Relaxed point defects in W2NiPt3 (Pmmm)

Each is one defect in a periodic cell, named by the atoms that it adds and removes. Nearby atoms may have rearranged, and its site needn't be the most stable one. Unless it was free, the lattice is the bulk crystal's, which may come from another functional.

One Ni vacancy (Ni7Pt24W16), relaxed in r2SCAN:
47
Lattice="-5.5054 0 -7.7138 -5.5054 0 7.7138 5.5054 8.1846 0" pbc="T T T"
Pt -4.139 1.409 -5.912
Pt -1.379 6.801 -5.85
W -5.505 0.002 -3.865
W -2.753 0.008 -3.857
Pt -5.505 2.746 -3.881
Pt -2.753 2.746 -3.857
Pt -2.753 5.411 -3.857
Pt 0 5.42 -3.841
Pt -6.882 1.389 -1.855
Pt -4.129 1.389 -1.855
Pt -4.127 6.801 -1.863
Pt -1.366 1.409 -1.802
W -6.857 4.091 -1.842
W -4.154 4.091 -1.842
W -1.361 4.089 -1.808
W 1.361 4.089 -1.808
Pt -1.377 6.801 -1.848
Pt 1.377 6.801 -1.848
W -8.263 0.003 0
W -5.505 0.011 0
W -2.748 0.003 0
Ni -8.251 2.818 0
Ni -5.505 2.814 0
Ni -2.76 2.818 0
Ni -5.505 5.389 0
Ni -2.763 5.363 0
Ni 0 5.356 0
Ni 2.763 5.363 0
W -5.505 8.135 0
Pt -1.366 1.409 1.802
W -6.857 4.091 1.842
W -4.154 4.091 1.842
W -1.361 4.089 1.808
W 1.361 4.089 1.808
Pt -1.377 6.801 1.848
Pt 1.377 6.801 1.848
Pt -6.882 1.389 1.855
Pt -4.129 1.389 1.855
Pt -4.127 6.801 1.863
Pt 0 5.42 3.841
W -5.505 0.002 3.865
W -2.753 0.008 3.857
Pt -5.505 2.746 3.881
Pt -2.753 2.746 3.857
Pt -2.753 5.411 3.857
Pt -4.139 1.409 5.912
Pt -1.379 6.801 5.85
